Relaxed crystal structures

LiNiSn (P4/nmm), relaxed in r2SCAN:
{"group": "P4/nmm", "origin": 2, "cell": {"a": 4.176, "c": 6.161}, "sites": [["Ni", "2a", 0.75, 0.25, 0], ["Sn", "2c", 0.25, 0.25, 0.2279], ["Li", "2c", 0.25, 0.25, 0.7083]]}

NaNiSn (P4/nmm), relaxed in r2SCAN:
{"group": "P4/nmm", "origin": 2, "cell": {"a": 4.419, "c": 6.756}, "sites": [["Ni", "2a", 0.75, 0.25, 0], ["Sn", "2c", 0.25, 0.25, 0.1789], ["Na", "2c", 0.25, 0.25, 0.6726]]}

LiNiSn (P63/mmc), relaxed in r2SCAN:
{"group": "P6_3/mmc", "cell": {"a": 4.295, "c": 17.157}, "sites": [["Ni", "4e", 0, 0, 0.1699], ["Ni", "2c", "1/3", "2/3", 0.25], ["Sn", "2d", "2/3", "1/3", 0.25], ["Sn", "4f", "1/3", "2/3", 0.1058], ["Li", "2a", 0, 0, 0], ["Li", "4f", "2/3", "1/3", 0.0601]]}

CaNiSn (P4/nmm), relaxed in r2SCAN:
{"group": "P4/nmm", "origin": 2, "cell": {"a": 4.448, "c": 6.797}, "sites": [["Ni", "2a", 0.75, 0.25, 0], ["Sn", "2c", 0.25, 0.25, 0.1916], ["Ca", "2c", 0.25, 0.25, 0.6898]]}

CaNiSn (P4/nmm), relaxed in r2SCAN:
{"group": "P4/nmm", "origin": 2, "cell": {"a": 4.523, "c": 6.58}, "sites": [["Sn", "2a", 0.75, 0.25, 0], ["Ni", "2c", 0.25, 0.25, 0.187], ["Ca", "2c", 0.25, 0.25, 0.6399]]}

KNiSn (P4/nmm), relaxed in r2SCAN:
{"group": "P4/nmm", "origin": 2, "cell": {"a": 4.596, "c": 7.722}, "sites": [["Ni", "2a", 0.75, 0.25, 0], ["Sn", "2c", 0.25, 0.25, 0.1389], ["K", "2c", 0.25, 0.25, 0.6649]]}

LiNiSn (Cmcm), relaxed in r2SCAN:
{"group": "Cmcm", "cell": {"a": 3.072, "b": 15.699, "c": 4.011}, "sites": [["Ni", "4c", 0, 0.0427, 0.25], ["Sn", "4c", 0, 0.3984, 0.25], ["Li", "4c", 0, 0.2018, 0.25]]}

LaNiSn (Pnma), relaxed in PBEsol:
{"group": "Pnma", "cell": {"a": 7.768, "b": 4.686, "c": 7.089}, "sites": [["La", "4c", 0.0343, 0.25, 0.6801], ["Ni", "4c", 0.3304, 0.25, 0.4243], ["Sn", "4c", 0.1759, 0.25, 0.1029]]}

LiNiSn (Cmcm), relaxed in r2SCAN:
{"group": "Cmcm", "cell": {"a": 4.214, "b": 10.858, "c": 4.139}, "sites": [["Li", "4c", 0, 0.0947, 0.25], ["Ni", "4c", 0, 0.7616, 0.25], ["Sn", "4c", 0, 0.3846, 0.25]]}

NaNiSn (Cmcm), relaxed in r2SCAN:
{"group": "Cmcm", "cell": {"a": 4.391, "b": 12.91, "c": 4.457}, "sites": [["Na", "4c", 0, 0.0886, 0.25], ["Ni", "4c", 0, 0.7522, 0.25], ["Sn", "4c", 0, 0.3461, 0.25]]}

CaNiSn (P4/nmm), relaxed in PBEsol:
{"group": "P4/nmm", "origin": 2, "cell": {"a": 4.406, "c": 6.747}, "sites": [["Ni", "2a", 0.75, 0.25, 0], ["Sn", "2c", 0.25, 0.25, 0.1933], ["Ca", "2c", 0.25, 0.25, 0.6888]]}
